Relaxed structures from a DFT study of these cases:
- a 2-atom Ti cluster on bare MgO(100)
- a single Ti adatom on bare MgO(100)
- a 3-atom Ti cluster on bare MgO(100)
- a 4-atom Ti cluster on bare MgO(100)
- a 5-atom Ti cluster on bare MgO(100)
- a 6-atom Ti cluster on bare MgO(100)

They can include metastable forms and reference structures, such as a clean host or a free molecule. Learned potentials proposed many of the starting structures, and made any amorphous part.

A slab (Mg48O48Ti3, net moment 2 μB), relaxed in PBEsol with the first 32 atoms held:
99
Lattice="11.8655 0 0 0 11.8655 0 0 0 22.7" pbc="T T F"
O 1.465 1.476 2
O 4.431 1.476 2
O 7.398 1.476 2
O 10.364 1.476 2
Mg 2.948 2.96 2.04
Mg 5.915 2.96 2.04
Mg 8.881 2.96 2.04
Mg 11.847 2.96 2.04
O 1.465 4.443 2
O 4.431 4.443 2
O 7.398 4.443 2
O 10.364 4.443 2
Mg 2.948 5.926 2.04
Mg 5.915 5.926 2.04
Mg 8.881 5.926 2.04
Mg 11.847 5.926 2.04
O 1.465 7.409 2
O 4.431 7.409 2
O 7.398 7.409 2
O 10.364 7.409 2
Mg 2.948 8.892 2.04
Mg 5.915 8.892 2.04
Mg 8.881 8.892 2.04
Mg 11.847 8.892 2.04
O 1.465 10.376 2
O 4.431 10.376 2
O 7.398 10.376 2
O 10.364 10.376 2
Mg 2.948 11.859 2.04
Mg 5.915 11.859 2.04
Mg 8.881 11.859 2.04
Mg 11.847 11.859 2.04
Mg 1.476 1.481 4.095
Mg 4.43 1.475 4.148
Mg 7.388 1.484 4.129
Mg 10.338 1.502 4.119
O 11.863 2.943 4.145
O 5.907 2.965 4.124
O 8.866 2.974 4.11
Mg 1.464 4.441 4.144
Mg 4.431 4.441 4.135
Mg 7.391 4.449 4.126
Mg 10.357 4.453 4.129
O 2.954 5.914 4.122
O 5.917 5.924 4.125
O 8.876 5.934 4.124
O 11.844 5.923 4.124
Mg 1.469 7.402 4.141
Mg 4.439 7.401 4.128
Mg 7.399 7.409 4.135
Mg 10.365 7.41 4.149
O 2.953 8.887 4.134
O 5.927 8.887 4.122
Mg 4.438 10.372 4.141
Mg 7.399 10.377 4.144
Mg 10.359 10.365 4.095
O 8.898 11.843 4.146
O 5.918 11.862 4.124
O 2.925 0.005 4.177
O 2.929 2.94 4.161
O 8.901 8.911 4.161
O 11.836 8.916 4.177
Mg 1.485 10.356 4.159
O 11.854 11.852 4.157
Mg 11.781 0.06 6.158
O 4.443 1.493 6.245
O 10.315 1.525 6.158
Mg 5.913 2.967 6.228
Mg 8.859 2.982 6.218
Mg 2.952 5.913 6.228
Mg 5.917 5.923 6.228
Mg 8.874 5.927 6.228
Mg 11.849 5.912 6.232
O 1.485 7.356 6.228
O 4.455 7.386 6.248
O 10.347 7.398 6.246
Mg 5.927 8.888 6.228
O 4.484 10.355 6.228
Mg 5.928 11.858 6.231
Mg 8.819 0.063 6.276
O 7.375 1.497 6.25
Mg 2.976 2.995 6.282
Mg 11.778 3.021 6.276
O 1.46 4.432 6.255
O 4.435 4.446 6.266
O 7.391 4.449 6.256
O 10.344 4.466 6.251
O 7.395 7.406 6.266
Mg 3.014 8.826 6.254
Mg 8.845 8.864 6.282
O 1.524 10.316 6.279
O 7.408 10.38 6.255
Mg 0.005 8.765 6.358
Mg 3.075 11.836 6.358
O 1.411 1.505 6.55
O 10.336 10.429 6.55
Ti 1.371 10.47 8.294
Ti 1.078 0.941 8.43
Ti 10.9 10.762 8.43

A slab (Mg48O48Ti3, net moment 2 μB), relaxed in rev-vdW-DF2 with the first 32 atoms held:
99
Lattice="11.8655 0 0 0 11.8655 0 0 0 22.7" pbc="T T F"
O 1.465 1.476 2
O 4.431 1.476 2
O 7.398 1.476 2
O 10.364 1.476 2
Mg 2.948 2.96 2.04
Mg 5.915 2.96 2.04
Mg 8.881 2.96 2.04
Mg 11.847 2.96 2.04
O 1.465 4.443 2
O 4.431 4.443 2
O 7.398 4.443 2
O 10.364 4.443 2
Mg 2.948 5.926 2.04
Mg 5.915 5.926 2.04
Mg 8.881 5.926 2.04
Mg 11.847 5.926 2.04
O 1.465 7.409 2
O 4.431 7.409 2
O 7.398 7.409 2
O 10.364 7.409 2
Mg 2.948 8.892 2.04
Mg 5.915 8.892 2.04
Mg 8.881 8.892 2.04
Mg 11.847 8.892 2.04
O 1.465 10.376 2
O 4.431 10.376 2
O 7.398 10.376 2
O 10.364 10.376 2
Mg 2.948 11.859 2.04
Mg 5.915 11.859 2.04
Mg 8.881 11.859 2.04
Mg 11.847 11.859 2.04
Mg 1.474 1.481 4.104
Mg 7.389 1.483 4.146
Mg 10.341 1.5 4.141
O 5.908 2.964 4.141
O 8.868 2.973 4.128
Mg 7.392 4.449 4.143
Mg 10.357 4.452 4.146
O 2.953 5.915 4.139
O 5.917 5.924 4.143
O 8.876 5.933 4.141
O 11.844 5.923 4.141
Mg 4.439 7.401 4.144
O 2.952 8.888 4.149
O 5.926 8.887 4.139
Mg 10.359 10.366 4.104
O 5.918 11.862 4.141
O 2.923 0.005 4.193
Mg 4.431 1.476 4.166
O 2.929 2.94 4.176
O 11.863 2.943 4.161
Mg 1.464 4.442 4.161
Mg 4.432 4.442 4.152
Mg 1.468 7.402 4.158
Mg 7.399 7.409 4.152
Mg 10.364 7.409 4.167
O 8.9 8.911 4.176
O 11.835 8.917 4.192
Mg 1.484 10.357 4.178
Mg 4.438 10.372 4.158
Mg 7.398 10.376 4.161
O 8.898 11.843 4.161
O 11.855 11.851 4.179
Mg 11.79 0.051 6.201
O 10.322 1.519 6.193
Mg 8.823 0.058 6.309
O 4.44 1.492 6.273
O 7.377 1.495 6.279
Mg 2.975 2.994 6.318
Mg 5.913 2.966 6.266
Mg 8.861 2.979 6.257
Mg 11.783 3.018 6.309
O 1.46 4.432 6.283
O 4.435 4.446 6.295
O 7.392 4.448 6.286
O 10.346 4.463 6.28
Mg 2.952 5.915 6.267
Mg 5.917 5.924 6.266
Mg 8.874 5.927 6.267
Mg 11.848 5.914 6.27
O 1.484 7.362 6.256
O 4.452 7.388 6.276
O 7.395 7.406 6.295
O 10.348 7.401 6.274
Mg 3.011 8.83 6.287
Mg 5.926 8.889 6.266
Mg 8.846 8.866 6.318
O 1.518 10.322 6.318
O 4.478 10.357 6.256
O 7.408 10.38 6.282
Mg 5.926 11.858 6.269
Mg 0 8.775 6.385
Mg 3.066 11.841 6.385
O 1.417 1.502 6.589
O 10.339 10.424 6.589
Ti 1.375 10.465 8.37
Ti 1.09 0.95 8.503
Ti 10.892 10.751 8.504

A slab (Mg48O48Ti3, net moment 2 μB), relaxed in PBEsol with the first 32 atoms held:
99
Lattice="11.8655 0 0 0 11.8655 0 0 0 22.7" pbc="T T F"
O 1.465 1.476 2
O 4.431 1.476 2
O 7.398 1.476 2
O 10.364 1.476 2
Mg 2.948 2.96 2.04
Mg 5.915 2.96 2.04
Mg 8.881 2.96 2.04
Mg 11.847 2.96 2.04
O 1.465 4.443 2
O 4.431 4.443 2
O 7.398 4.443 2
O 10.364 4.443 2
Mg 2.948 5.926 2.04
Mg 5.915 5.926 2.04
Mg 8.881 5.926 2.04
Mg 11.847 5.926 2.04
O 1.465 7.409 2
O 4.431 7.409 2
O 7.398 7.409 2
O 10.364 7.409 2
Mg 2.948 8.892 2.04
Mg 5.915 8.892 2.04
Mg 8.881 8.892 2.04
Mg 11.847 8.892 2.04
O 1.465 10.376 2
O 4.431 10.376 2
O 7.398 10.376 2
O 10.364 10.376 2
Mg 2.948 11.859 2.04
Mg 5.915 11.859 2.04
Mg 8.881 11.859 2.04
Mg 11.847 11.859 2.04
O 2.958 0.001 4.146
O 8.871 0.001 4.147
Mg 1.462 1.476 4.129
Mg 4.442 1.476 4.141
Mg 7.388 1.476 4.142
Mg 10.368 1.476 4.129
O 2.958 2.952 4.146
O 8.871 2.952 4.146
O 11.847 2.966 4.121
Mg 4.433 4.445 4.141
Mg 7.396 4.445 4.141
Mg 1.46 4.452 4.126
Mg 10.369 4.452 4.127
O 2.946 5.927 4.126
O 5.915 5.926 4.129
O 8.884 5.927 4.126
O 11.847 5.931 4.124
Mg 1.465 7.409 4.129
Mg 4.429 7.409 4.13
Mg 7.4 7.409 4.13
Mg 10.364 7.409 4.129
O 2.945 8.892 4.126
O 5.915 8.893 4.129
O 8.884 8.892 4.126
O 11.847 8.887 4.124
Mg 1.46 10.366 4.126
Mg 4.434 10.374 4.141
Mg 7.396 10.374 4.142
Mg 10.369 10.366 4.127
O 11.847 11.853 4.121
O 5.915 0.01 4.182
O 5.915 2.943 4.182
O 1.452 1.476 6.233
O 10.377 1.476 6.233
Mg 2.878 3.014 6.229
Mg 8.95 3.014 6.229
Mg 11.847 2.962 6.225
O 4.412 4.466 6.247
O 7.417 4.466 6.247
Mg 2.944 5.939 6.228
Mg 5.915 5.948 6.229
Mg 8.885 5.939 6.228
Mg 11.847 5.933 6.224
Mg 2.944 8.88 6.228
Mg 5.915 8.87 6.229
Mg 8.885 8.88 6.229
Mg 11.847 8.885 6.224
O 4.412 10.352 6.247
O 7.417 10.352 6.247
Mg 2.879 11.804 6.229
Mg 8.95 11.804 6.229
Mg 11.847 11.856 6.225
Mg 5.915 3.077 6.349
O 1.448 4.46 6.25
O 10.381 4.46 6.25
O 1.464 7.409 6.262
O 4.431 7.409 6.26
O 7.398 7.409 6.26
O 10.365 7.409 6.262
O 1.448 10.359 6.25
O 10.381 10.359 6.25
O 4.409 1.477 6.404
O 7.421 1.478 6.404
Mg 5.915 11.742 6.356
Ti 4.359 1.475 8.42
Ti 7.47 1.474 8.42
Ti 5.915 1.451 9.597

A slab (Mg48O48Ti3, net moment 2 μB), relaxed in rev-vdW-DF2 with the first 32 atoms held:
99
Lattice="11.8655 0 0 0 11.8655 0 0 0 22.7" pbc="T T F"
O 1.465 1.476 2
O 4.431 1.476 2
O 7.398 1.476 2
O 10.364 1.476 2
Mg 2.948 2.96 2.04
Mg 5.915 2.96 2.04
Mg 8.881 2.96 2.04
Mg 11.847 2.96 2.04
O 1.465 4.443 2
O 4.431 4.443 2
O 7.398 4.443 2
O 10.364 4.443 2
Mg 2.948 5.926 2.04
Mg 5.915 5.926 2.04
Mg 8.881 5.926 2.04
Mg 11.847 5.926 2.04
O 1.465 7.409 2
O 4.431 7.409 2
O 7.398 7.409 2
O 10.364 7.409 2
Mg 2.948 8.892 2.04
Mg 5.915 8.892 2.04
Mg 8.881 8.892 2.04
Mg 11.847 8.892 2.04
O 1.465 10.376 2
O 4.431 10.376 2
O 7.398 10.376 2
O 10.364 10.376 2
Mg 2.948 11.859 2.04
Mg 5.915 11.859 2.04
Mg 8.881 11.859 2.04
Mg 11.847 11.859 2.04
Mg 1.461 1.476 4.145
Mg 10.368 1.476 4.145
O 11.847 2.965 4.138
Mg 1.46 4.453 4.142
Mg 10.369 4.453 4.143
O 2.946 5.927 4.144
O 5.915 5.926 4.146
O 8.883 5.926 4.144
O 11.847 5.931 4.141
Mg 1.465 7.409 4.146
Mg 4.429 7.409 4.147
Mg 7.4 7.409 4.147
Mg 10.364 7.409 4.146
O 2.946 8.892 4.144
O 5.915 8.893 4.146
O 8.883 8.892 4.144
O 11.847 8.887 4.141
Mg 1.46 10.365 4.142
Mg 10.369 10.365 4.143
O 11.847 11.853 4.138
O 2.959 0.002 4.163
O 5.915 0.012 4.196
O 8.87 0.002 4.164
Mg 4.442 1.476 4.151
Mg 7.387 1.476 4.152
O 5.915 2.942 4.197
O 2.959 2.951 4.163
O 8.87 2.951 4.163
Mg 4.434 4.445 4.159
Mg 7.395 4.445 4.16
Mg 4.435 10.374 4.16
Mg 7.394 10.374 4.16
O 1.455 1.476 6.261
O 10.374 1.476 6.261
Mg 2.882 3.01 6.259
Mg 8.946 3.01 6.259
Mg 11.847 2.962 6.26
O 1.449 4.458 6.278
O 4.414 4.462 6.277
O 7.415 4.462 6.277
O 10.38 4.458 6.278
Mg 2.944 5.938 6.266
Mg 5.915 5.946 6.267
Mg 8.884 5.937 6.266
Mg 11.847 5.933 6.261
O 1.464 7.409 6.291
O 4.431 7.409 6.29
O 7.398 7.409 6.29
O 10.365 7.409 6.291
Mg 2.944 8.881 6.266
Mg 5.915 8.873 6.267
Mg 8.885 8.881 6.266
Mg 11.847 8.885 6.261
O 1.449 10.359 6.278
O 4.413 10.357 6.276
O 7.416 10.357 6.276
O 10.38 10.359 6.278
Mg 2.884 11.806 6.258
Mg 8.945 11.806 6.258
Mg 11.847 11.856 6.261
Mg 5.914 3.066 6.388
Mg 5.914 11.753 6.4
O 4.408 1.478 6.451
O 7.421 1.478 6.451
Ti 4.335 1.474 8.492
Ti 7.494 1.473 8.492
Ti 5.914 1.439 9.673

A slab (Mg48O48Ti4, net moment 6 μB), relaxed in r2SCAN+rVV10 with the first 32 atoms held:
100
Lattice="11.8655 0 0 0 11.8655 0 0 0 22.7" pbc="T T F"
O 1.465 1.476 2
O 4.431 1.476 2
O 7.398 1.476 2
O 10.364 1.476 2
Mg 2.948 2.96 2.04
Mg 5.915 2.96 2.04
Mg 8.881 2.96 2.04
Mg 11.847 2.96 2.04
O 1.465 4.443 2
O 4.431 4.443 2
O 7.398 4.443 2
O 10.364 4.443 2
Mg 2.948 5.926 2.04
Mg 5.915 5.926 2.04
Mg 8.881 5.926 2.04
Mg 11.847 5.926 2.04
O 1.465 7.409 2
O 4.431 7.409 2
O 7.398 7.409 2
O 10.364 7.409 2
Mg 2.948 8.892 2.04
Mg 5.915 8.892 2.04
Mg 8.881 8.892 2.04
Mg 11.847 8.892 2.04
O 1.465 10.376 2
O 4.431 10.376 2
O 7.398 10.376 2
O 10.364 10.376 2
Mg 2.948 11.859 2.04
Mg 5.915 11.859 2.04
Mg 8.881 11.859 2.04
Mg 11.847 11.859 2.04
O 2.936 0.005 4.126
Mg 1.474 1.485 4.106
Mg 4.432 1.476 4.123
Mg 7.387 1.479 4.123
Mg 10.346 1.494 4.138
O 2.932 2.945 4.138
O 5.905 2.965 4.108
O 8.877 2.963 4.119
Mg 1.468 4.446 4.128
Mg 4.431 4.446 4.118
Mg 7.385 4.455 4.11
Mg 10.362 4.454 4.124
O 2.954 5.92 4.109
O 5.911 5.929 4.111
O 8.875 5.936 4.108
O 11.85 5.927 4.109
Mg 1.475 7.399 4.113
Mg 4.436 7.405 4.113
Mg 7.395 7.409 4.118
Mg 10.364 7.409 4.123
O 2.961 8.88 4.099
O 5.921 8.887 4.109
O 8.896 8.908 4.138
O 11.836 8.904 4.126
Mg 1.49 10.351 4.103
Mg 4.441 10.365 4.113
Mg 7.395 10.373 4.128
Mg 10.355 10.367 4.107
O 5.913 11.855 4.109
O 11.835 0.006 4.152
O 11.854 2.936 4.167
O 8.905 11.852 4.167
O 1.507 10.333 6.138
Mg 0.055 11.785 6.147
O 4.427 1.472 6.218
O 7.352 1.495 6.199
Mg 2.987 2.988 6.237
Mg 5.901 2.963 6.202
Mg 8.803 3.038 6.2
O 4.435 4.447 6.23
O 1.484 4.458 6.211
O 7.374 4.467 6.213
O 10.346 4.489 6.199
Mg 2.955 5.927 6.203
Mg 5.911 5.93 6.202
Mg 8.878 5.94 6.202
Mg 11.847 5.942 6.207
O 1.483 7.389 6.213
O 4.436 7.404 6.225
O 7.394 7.405 6.23
O 10.368 7.414 6.218
Mg 0.046 8.826 6.225
Mg 2.966 8.874 6.201
Mg 5.913 8.885 6.203
Mg 8.853 8.853 6.237
O 4.452 10.357 6.213
O 7.383 10.357 6.211
Mg 3.014 11.795 6.225
Mg 5.899 11.859 6.207
O 10.286 1.554 6.301
Mg 11.846 3.092 6.306
Mg 8.749 11.86 6.306
O 1.51 1.437 6.454
O 10.404 10.331 6.451
Ti 10.416 1.425 8.294
Ti 0.974 1.087 8.434
Ti 10.755 10.867 8.435
Ti 11.574 0.252 10.594

A slab (Mg48O48Ti4, net moment 4 μB), relaxed in r2SCAN+rVV10 with the first 32 atoms held:
100
Lattice="11.8655 0 0 0 11.8655 0 0 0 22.7" pbc="T T F"
O 1.465 1.476 2
O 4.431 1.476 2
O 7.398 1.476 2
O 10.364 1.476 2
Mg 2.948 2.96 2.04
Mg 5.915 2.96 2.04
Mg 8.881 2.96 2.04
Mg 11.847 2.96 2.04
O 1.465 4.443 2
O 4.431 4.443 2
O 7.398 4.443 2
O 10.364 4.443 2
Mg 2.948 5.926 2.04
Mg 5.915 5.926 2.04
Mg 8.881 5.926 2.04
Mg 11.847 5.926 2.04
O 1.465 7.409 2
O 4.431 7.409 2
O 7.398 7.409 2
O 10.364 7.409 2
Mg 2.948 8.892 2.04
Mg 5.915 8.892 2.04
Mg 8.881 8.892 2.04
Mg 11.847 8.892 2.04
O 1.465 10.376 2
O 4.431 10.376 2
O 7.398 10.376 2
O 10.364 10.376 2
Mg 2.948 11.859 2.04
Mg 5.915 11.859 2.04
Mg 8.881 11.859 2.04
Mg 11.847 11.859 2.04
Mg 1.461 1.477 4.112
Mg 4.435 1.476 4.112
Mg 7.4 1.476 4.113
Mg 10.362 1.476 4.113
O 2.948 2.958 4.109
O 5.921 2.957 4.109
O 8.881 2.956 4.111
O 11.84 2.958 4.11
Mg 1.46 4.435 4.121
Mg 4.434 4.435 4.121
Mg 7.405 4.433 4.111
Mg 10.358 4.434 4.113
O 5.908 5.933 4.129
O 8.882 5.924 4.114
O 11.856 5.935 4.136
Mg 1.472 7.41 4.132
Mg 4.426 7.412 4.14
Mg 7.4 7.411 4.121
Mg 10.361 7.408 4.122
O 5.908 8.884 4.133
O 8.882 8.894 4.114
O 11.856 8.883 4.131
Mg 1.466 10.382 4.123
Mg 4.434 10.381 4.121
Mg 7.402 10.384 4.114
Mg 10.357 10.386 4.112
O 2.947 11.862 4.109
O 5.922 11.862 4.109
O 8.881 11.862 4.112
O 11.84 11.861 4.109
O 2.946 5.946 4.176
O 2.947 8.872 4.181
Mg 2.948 0.024 6.198
Mg 5.919 0.009 6.201
Mg 8.88 0 6.2
Mg 11.843 0.009 6.199
O 1.463 1.477 6.226
O 4.432 1.479 6.227
O 7.399 1.477 6.231
O 10.362 1.476 6.23
Mg 2.948 2.933 6.2
Mg 5.919 2.945 6.2
Mg 11.842 2.945 6.201
Mg 8.88 2.953 6.199
O 1.441 4.405 6.196
O 4.454 4.408 6.197
O 7.413 4.429 6.22
O 10.345 4.428 6.221
Mg 5.979 5.864 6.192
Mg 8.88 5.925 6.206
Mg 11.784 5.862 6.211
O 7.407 7.408 6.225
O 10.358 7.412 6.229
Mg 8.88 8.894 6.205
Mg 5.975 8.956 6.217
Mg 11.785 8.956 6.195
O 1.437 10.414 6.195
O 4.456 10.418 6.189
O 7.416 10.389 6.222
O 10.349 10.389 6.223
Mg 2.94 5.77 6.301
Mg 2.955 9.061 6.339
O 1.397 7.403 6.408
O 4.503 7.397 6.386
Ti 1.633 7.446 8.399
Ti 4.239 7.355 8.386
Ti 3.038 8.819 9.958
Ti 2.978 6.164 10.104

A slab (Mg48O48Ti4), relaxed in r2SCAN+rVV10 with the first 32 atoms held:
100
Lattice="11.8655 0 0 0 11.8655 0 0 0 22.7" pbc="T T F"
O 1.465 1.476 2
O 4.431 1.476 2
O 7.398 1.476 2
O 10.364 1.476 2
Mg 2.948 2.96 2.04
Mg 5.915 2.96 2.04
Mg 8.881 2.96 2.04
Mg 11.847 2.96 2.04
O 1.465 4.443 2
O 4.431 4.443 2
O 7.398 4.443 2
O 10.364 4.443 2
Mg 2.948 5.926 2.04
Mg 5.915 5.926 2.04
Mg 8.881 5.926 2.04
Mg 11.847 5.926 2.04
O 1.465 7.409 2
O 4.431 7.409 2
O 7.398 7.409 2
O 10.364 7.409 2
Mg 2.948 8.892 2.04
Mg 5.915 8.892 2.04
Mg 8.881 8.892 2.04
Mg 11.847 8.892 2.04
O 1.465 10.376 2
O 4.431 10.376 2
O 7.398 10.376 2
O 10.364 10.376 2
Mg 2.948 11.859 2.04
Mg 5.915 11.859 2.04
Mg 8.881 11.859 2.04
Mg 11.847 11.859 2.04
Mg 1.441 1.498 4.121
Mg 4.444 1.489 4.129
Mg 7.401 1.478 4.121
Mg 10.356 1.477 4.122
O 5.904 2.95 4.129
O 8.877 2.968 4.103
O 11.844 2.963 4.114
Mg 4.432 4.445 4.122
Mg 7.4 4.445 4.114
Mg 1.464 4.452 4.118
Mg 10.353 4.454 4.103
O 2.948 5.926 4.105
O 5.923 5.92 4.103
O 8.881 5.926 4.106
O 11.839 5.932 4.103
Mg 1.464 7.407 4.122
Mg 4.432 7.399 4.118
Mg 7.409 7.398 4.103
Mg 10.362 7.407 4.114
O 5.918 8.889 4.114
O 8.885 8.884 4.103
O 11.858 8.902 4.13
Mg 1.453 10.363 4.129
Mg 4.455 10.354 4.121
Mg 7.406 10.375 4.123
Mg 10.361 10.374 4.121
O 8.881 11.859 4.108
O 2.946 2.938 4.156
O 2.95 8.914 4.155
O 0.002 11.859 4.156
O 2.948 11.859 4.156
O 5.894 11.859 4.156
Mg 2.948 11.859 6.129
O 7.418 1.501 6.203
O 10.33 1.499 6.201
Mg 5.952 2.996 6.221
Mg 8.873 2.966 6.198
Mg 11.775 3.038 6.182
O 7.403 4.449 6.226
O 1.445 4.481 6.189
O 4.453 4.46 6.209
O 10.345 4.463 6.215
Mg 2.948 5.926 6.205
Mg 5.92 5.917 6.197
Mg 8.881 5.926 6.198
Mg 11.842 5.935 6.197
O 1.443 7.392 6.209
O 4.451 7.371 6.189
O 7.417 7.389 6.215
O 10.358 7.403 6.226
Mg 5.987 8.814 6.182
Mg 8.889 8.886 6.198
Mg 11.81 8.856 6.221
O 7.432 10.353 6.201
O 10.344 10.351 6.203
Mg 8.881 11.859 6.209
Mg 6.049 0.014 6.32
O 1.381 1.55 6.309
Mg 2.958 3.09 6.311
Mg 2.938 8.762 6.311
O 4.515 10.302 6.309
Mg 11.713 11.838 6.32
O 4.433 1.486 6.367
O 1.463 10.366 6.367
Ti 1.518 1.4 8.263
Ti 4.378 10.451 8.264
Ti 3.957 1.027 8.394
Ti 1.938 10.824 8.394

A slab (Mg48O48Ti4, net moment 8 μB), relaxed in r2SCAN+rVV10 with the first 32 atoms held:
100
Lattice="11.8655 0 0 0 11.8655 0 0 0 22.7" pbc="T T F"
O 1.465 1.476 2
O 4.431 1.476 2
O 7.398 1.476 2
O 10.364 1.476 2
Mg 2.948 2.96 2.04
Mg 5.915 2.96 2.04
Mg 8.881 2.96 2.04
Mg 11.847 2.96 2.04
O 1.465 4.443 2
O 4.431 4.443 2
O 7.398 4.443 2
O 10.364 4.443 2
Mg 2.948 5.926 2.04
Mg 5.915 5.926 2.04
Mg 8.881 5.926 2.04
Mg 11.847 5.926 2.04
O 1.465 7.409 2
O 4.431 7.409 2
O 7.398 7.409 2
O 10.364 7.409 2
Mg 2.948 8.892 2.04
Mg 5.915 8.892 2.04
Mg 8.881 8.892 2.04
Mg 11.847 8.892 2.04
O 1.465 10.376 2
O 4.431 10.376 2
O 7.398 10.376 2
O 10.364 10.376 2
Mg 2.948 11.859 2.04
Mg 5.915 11.859 2.04
Mg 8.881 11.859 2.04
Mg 11.847 11.859 2.04
Mg 1.475 1.47 4.112
Mg 4.432 1.475 4.113
Mg 7.388 1.47 4.112
Mg 10.364 1.473 4.118
O 2.951 2.953 4.108
O 5.912 2.953 4.108
O 8.891 2.968 4.131
O 11.837 2.969 4.132
Mg 1.472 4.441 4.124
Mg 4.431 4.44 4.113
Mg 7.391 4.441 4.124
Mg 10.364 4.451 4.137
O 2.95 5.926 4.11
O 5.913 5.926 4.11
Mg 1.472 7.41 4.124
Mg 4.431 7.412 4.113
Mg 7.39 7.411 4.125
Mg 10.364 7.401 4.138
O 2.951 8.899 4.108
O 5.912 8.899 4.108
O 8.89 8.884 4.132
O 11.838 8.884 4.13
Mg 1.475 10.382 4.112
Mg 4.431 10.377 4.114
Mg 7.388 10.382 4.113
Mg 10.364 10.379 4.119
O 2.952 11.859 4.111
O 5.911 11.859 4.111
O 8.878 11.859 4.112
O 11.851 11.859 4.112
O 8.902 5.926 4.183
O 11.826 5.925 4.184
O 1.478 1.459 6.223
O 4.432 1.475 6.231
O 7.385 1.46 6.222
O 10.364 1.467 6.22
Mg 0.042 2.893 6.202
Mg 8.822 2.892 6.197
Mg 2.964 2.955 6.2
Mg 5.9 2.956 6.201
O 1.504 4.411 6.192
O 4.432 4.441 6.226
O 7.361 4.412 6.194
Mg 2.978 5.926 6.207
Mg 5.884 5.926 6.204
O 1.503 7.44 6.193
O 4.431 7.41 6.226
O 7.358 7.44 6.195
Mg 2.964 8.897 6.2
Mg 5.899 8.896 6.201
Mg 0.043 8.961 6.197
Mg 8.821 8.958 6.202
O 1.479 10.393 6.221
O 4.432 10.377 6.231
O 7.385 10.392 6.223
O 10.364 10.386 6.22
Mg 2.955 11.859 6.2
Mg 5.909 11.859 6.2
Mg 8.881 11.858 6.204
Mg 11.848 11.859 6.204
Mg 0.159 5.922 6.337
Mg 8.706 5.929 6.336
O 10.36 4.364 6.42
O 10.364 7.488 6.414
Ti 10.36 4.642 8.399
Ti 10.378 7.216 8.393
Ti 11.807 5.917 9.949
Ti 8.958 5.966 9.975

A slab (Mg48O48Ti4), relaxed in PBEsol with the first 32 atoms held:
100
Lattice="11.8655 0 0 0 11.8655 0 0 0 22.7" pbc="T T F"
O 1.465 1.476 2
O 4.431 1.476 2
O 7.398 1.476 2
O 10.364 1.476 2
Mg 2.948 2.96 2.04
Mg 5.915 2.96 2.04
Mg 8.881 2.96 2.04
Mg 11.847 2.96 2.04
O 1.465 4.443 2
O 4.431 4.443 2
O 7.398 4.443 2
O 10.364 4.443 2
Mg 2.948 5.926 2.04
Mg 5.915 5.926 2.04
Mg 8.881 5.926 2.04
Mg 11.847 5.926 2.04
O 1.465 7.409 2
O 4.431 7.409 2
O 7.398 7.409 2
O 10.364 7.409 2
Mg 2.948 8.892 2.04
Mg 5.915 8.892 2.04
Mg 8.881 8.892 2.04
Mg 11.847 8.892 2.04
O 1.465 10.376 2
O 4.431 10.376 2
O 7.398 10.376 2
O 10.364 10.376 2
Mg 2.948 11.859 2.04
Mg 5.915 11.859 2.04
Mg 8.881 11.859 2.04
Mg 11.847 11.859 2.04
Mg 1.442 1.499 4.131
Mg 4.444 1.489 4.135
Mg 7.401 1.477 4.137
Mg 10.357 1.476 4.137
O 5.904 2.949 4.145
O 8.876 2.968 4.117
O 11.844 2.963 4.129
Mg 1.465 4.45 4.137
Mg 4.432 4.446 4.137
Mg 7.4 4.445 4.128
Mg 10.354 4.452 4.118
O 2.948 5.926 4.12
O 5.923 5.921 4.117
O 8.881 5.926 4.12
O 11.839 5.931 4.117
Mg 1.464 7.406 4.137
Mg 4.431 7.402 4.137
Mg 7.407 7.4 4.118
Mg 10.362 7.407 4.128
O 5.918 8.889 4.129
O 8.886 8.884 4.117
O 11.858 8.903 4.146
Mg 1.452 10.363 4.135
Mg 4.454 10.353 4.131
Mg 7.405 10.376 4.138
Mg 10.361 10.375 4.137
O 8.881 11.859 4.12
O 2.951 2.938 4.171
O 2.946 8.914 4.171
O 0.004 11.856 4.171
O 2.948 11.859 4.162
O 5.893 11.861 4.171
Mg 2.948 11.859 6.141
O 7.418 1.503 6.239
O 10.326 1.495 6.226
Mg 5.952 2.995 6.249
Mg 8.874 2.967 6.222
Mg 11.773 3.033 6.22
O 1.446 4.481 6.225
O 4.458 4.462 6.241
O 10.343 4.464 6.245
Mg 2.948 5.926 6.231
Mg 5.922 5.919 6.222
Mg 8.881 5.926 6.221
Mg 11.839 5.933 6.222
O 1.438 7.39 6.241
O 4.45 7.371 6.225
O 7.419 7.388 6.245
Mg 5.989 8.819 6.22
Mg 8.888 8.885 6.222
Mg 11.81 8.856 6.249
O 10.344 10.349 6.24
O 7.436 10.357 6.226
Mg 8.881 11.859 6.231
O 1.391 1.549 6.313
Mg 2.969 3.09 6.349
O 7.404 4.449 6.258
O 10.357 7.402 6.258
Mg 2.927 8.762 6.35
O 4.505 10.303 6.314
Mg 6.044 0.015 6.354
O 4.439 1.483 6.422
O 1.458 10.369 6.423
Mg 11.717 11.837 6.354
Ti 1.547 1.406 8.242
Ti 4.35 10.447 8.242
Ti 3.913 0.99 8.413
Ti 1.983 10.864 8.413
